Relaxed structures: Fm-3m HfC(100) on P63/mmc Ru(0001)

5 cells of HfC(100) on 9 of Ru(0001), with [001] along [1-100]; the film is strained by +4.9% and +0.9% in the plane and −0.8% along its normal. The learned potential PET-MAD placed the film on the substrate, for up to three pairs of terminations. DFT then relaxed up to 6 Å on each side of the interface, with the rest of the substrate held and the rest of the film rigid, and the same atoms of each slab alone.

The interface (25 C, 25 Hf and 54 Ru atoms), relaxed in r2SCAN+rVV10:
104
Lattice="0 4.6751 0 -12.1462 -2.3375 0 0 0 35.84" pbc="T T F"
Ru -9.446 -0.78 6.928
Ru -6.747 -0.78 6.928
Ru -10.796 1.557 6.928
Ru -8.097 1.557 6.928
Ru -5.397 1.557 6.928
Ru -2.698 1.557 6.928
Ru 0.001 1.557 6.928
Ru -4.048 3.895 6.928
Ru -1.349 3.895 6.928
Ru -10.796 -1.558 8.98
Ru -8.097 -1.558 8.98
Ru -9.447 0.779 8.98
Ru -6.748 0.779 8.98
Ru -4.049 0.78 8.98
Ru -1.349 0.779 8.98
Ru -5.398 3.117 8.98
Ru -2.699 3.117 8.98
Ru 0 3.117 8.98
Ru -9.448 -0.78 11.131
Ru -6.749 -0.78 11.131
Ru -10.797 1.557 11.131
Ru -8.098 1.557 11.131
Ru -5.399 1.557 11.131
Ru -2.7 1.557 11.131
Ru -0.001 1.557 11.131
Ru -4.049 3.895 11.131
Ru -1.35 3.895 11.131
Ru -10.783 -1.554 13.269
Ru -8.117 -1.552 13.269
Ru -12.145 0.791 13.271
Ru -9.454 0.776 13.275
Ru -6.752 0.791 13.272
Ru -4.033 0.77 13.293
Ru -1.37 0.789 13.278
Ru -5.382 3.124 13.278
Ru -2.725 3.11 13.29
Ru -12.122 -0.786 15.33
Ru -6.765 -0.788 15.324
Ru -10.758 1.581 15.389
Ru -8.146 1.58 15.378
Ru -5.356 1.564 15.382
Ru -1.395 3.894 15.368
Ru -9.453 -0.765 15.46
Ru -4.029 -0.769 15.491
Ru -2.732 1.572 15.476
Ru -12.142 0.753 17.287
Ru -6.769 0.75 17.275
Ru -1.275 0.76 17.39
Ru -5.52 3.097 17.441
Ru -8.004 3.097 17.528
Ru -10.917 -1.574 17.57
Ru -9.439 0.79 17.744
Ru -4.174 0.778 17.724
Ru -2.566 3.121 17.709
C -11.79 -1.553 19.711
C -6.965 3.127 19.661
C -9.396 0.783 19.816
C -4.484 0.786 19.815
C -2.159 3.123 19.808
Hf -9.397 -1.542 19.877
Hf -11.8 0.802 19.867
Hf -6.969 0.808 19.858
Hf -2.146 0.797 19.898
Hf -4.494 3.135 19.898
Hf -11.819 -1.543 22.091
C -9.383 -1.541 22.101
C -11.825 0.795 22.08
Hf -9.386 0.794 22.091
C -6.959 0.796 22.075
Hf -4.547 0.795 22.095
C -2.085 0.798 22.1
Hf -6.962 3.134 22.096
C -4.556 3.135 22.104
Hf -2.089 3.132 22.092
C -11.819 -1.541 24.377
Hf -9.39 -1.543 24.377
Hf -11.82 0.795 24.377
C -9.389 0.797 24.377
Hf -6.961 0.795 24.377
C -4.531 0.797 24.377
Hf -2.103 0.795 24.377
C -6.96 3.134 24.377
Hf -4.532 3.132 24.377
C -2.102 3.134 24.377
Hf -11.816 -1.542 26.643
Hf -9.387 0.796 26.643
Hf -4.529 0.796 26.643
Hf -6.958 3.133 26.643
Hf -2.099 3.133 26.643
C -9.393 -1.542 26.687
C -11.822 0.795 26.687
C -6.964 0.795 26.687
C -2.105 0.795 26.687
C -4.535 3.133 26.687
C -11.82 -1.543 28.945
Hf -9.391 -1.542 28.875
Hf -11.82 0.795 28.875
C -9.39 0.795 28.945
Hf -6.962 0.795 28.875
C -4.532 0.795 28.945
Hf -2.103 0.795 28.875
C -6.961 3.132 28.945
Hf -4.532 3.133 28.875
C -2.103 3.132 28.945

The strained slab of Fm-3m HfC(100) alone (25 C and 25 Hf atoms), relaxed in r2SCAN+rVV10:
50
Lattice="0 4.6751 0 -12.1462 -2.3375 0 0 0 22.4" pbc="T T F"
C -11.827 -1.498 6.635
C -9.398 0.84 6.635
C -4.539 0.84 6.635
C -6.969 3.178 6.635
C -2.11 3.178 6.635
Hf -9.397 -1.498 6.703
Hf -11.826 0.84 6.703
Hf -6.967 0.84 6.703
Hf -2.109 0.84 6.703
Hf -4.538 3.177 6.703
Hf -11.826 -1.498 8.923
C -9.397 -1.498 8.894
C -11.826 0.84 8.894
Hf -9.397 0.84 8.923
C -6.968 0.84 8.894
Hf -4.538 0.84 8.923
C -2.109 0.84 8.894
Hf -6.968 3.177 8.923
C -4.539 3.177 8.894
Hf -2.109 3.178 8.923
C -11.825 -1.496 11.2
Hf -9.397 -1.498 11.2
Hf -11.826 0.839 11.2
C -9.396 0.841 11.2
Hf -6.968 0.839 11.2
C -4.537 0.841 11.2
Hf -2.109 0.839 11.2
C -6.967 3.179 11.2
Hf -4.539 3.177 11.2
C -2.108 3.179 11.2
Hf -11.823 -1.498 13.466
C -9.4 -1.498 13.51
C -11.829 0.839 13.51
Hf -9.394 0.84 13.466
C -6.971 0.839 13.51
Hf -4.535 0.84 13.466
C -2.112 0.839 13.51
Hf -6.965 3.178 13.466
C -4.541 3.177 13.51
Hf -2.106 3.178 13.466
Hf -9.397 -1.498 15.698
Hf -11.827 0.839 15.698
Hf -6.968 0.839 15.698
Hf -2.11 0.839 15.698
Hf -4.539 3.177 15.698
C -11.826 -1.498 15.768
C -9.397 0.839 15.768
C -4.539 0.839 15.768
C -6.968 3.177 15.768
C -2.109 3.177 15.768
